Relaxed point defects in NaGaTe2 (I4/mcm)

Each is one defect in a periodic cell, named by the atoms that it adds and removes. Nearby atoms may have rearranged, and its site needn't be the most stable one. Unless it was free, the lattice is the bulk crystal's, which may come from another functional.

One Na vacancy (Ga16Na15Te32), relaxed in r2SCAN:
63
Lattice="8.2457 -8.2457 6.8566 8.2457 8.2457 6.8566 -8.2457 8.2457 6.8566" pbc="T T T"
Te 2.741 -1.464 3.457
Te 1.464 2.741 3.457
Na 0 0 4.407
Ga 4.135 -0.017 5.171
Na -4.121 4.127 5.169
Ga 0.017 4.135 5.171
Na 4.127 4.121 5.169
Te 6.784 -5.506 6.88
Te 5.569 -1.428 6.893
Te 2.706 1.419 6.878
Te -1.419 2.706 6.878
Te 6.823 2.691 6.879
Te 1.428 5.569 6.893
Te -2.69 6.823 6.879
Te 5.507 6.784 6.88
Na 4.097 -4.098 8.596
Ga 8.246 -4.13 8.597
Na 0 0 8.594
Ga 4.131 0 8.597
Na 8.246 0 8.597
Na -4.097 4.098 8.596
Ga 0 4.131 8.597
Na 4.099 4.097 8.596
Ga 8.246 4.13 8.597
Ga -4.129 8.245 8.597
Na 0 8.246 8.597
Ga 4.13 8.246 8.597
Te 6.824 -2.691 10.314
Te 2.706 -1.42 10.315
Te 10.923 -1.428 10.302
Te 5.569 1.428 10.302
Te 1.42 2.705 10.315
Te 9.668 2.691 10.314
Te 6.782 5.505 10.314
Te -1.427 5.569 10.302
Te 2.691 6.823 10.314
Te -2.69 9.668 10.314
Te 5.506 9.709 10.314
Te 1.428 10.922 10.302
Ga 4.134 0.017 12.022
Na 8.246 0 12.025
Ga 12.358 -0.017 12.022
Ga -0.016 4.134 12.022
Na 4.119 4.125 12.025
Ga 8.229 4.111 12.028
Na 12.367 4.119 12.025
Na 0 8.246 12.025
Ga 4.111 8.263 12.028
Ga 0.017 12.357 12.022
Na 0 0 12.769
Te 10.937 1.423 13.736
Te 2.74 1.462 13.737
Te 6.818 2.677 13.749
Te 9.665 5.54 13.735
Te 1.423 5.555 13.736
Te 5.54 6.826 13.735
Te 2.677 9.674 13.749
Te 1.462 13.752 13.737
Na 4.148 4.149 15.453
Ga 8.246 4.115 15.454
Ga 4.115 8.246 15.454
Te 6.826 5.541 17.172
Te 5.541 9.665 17.172
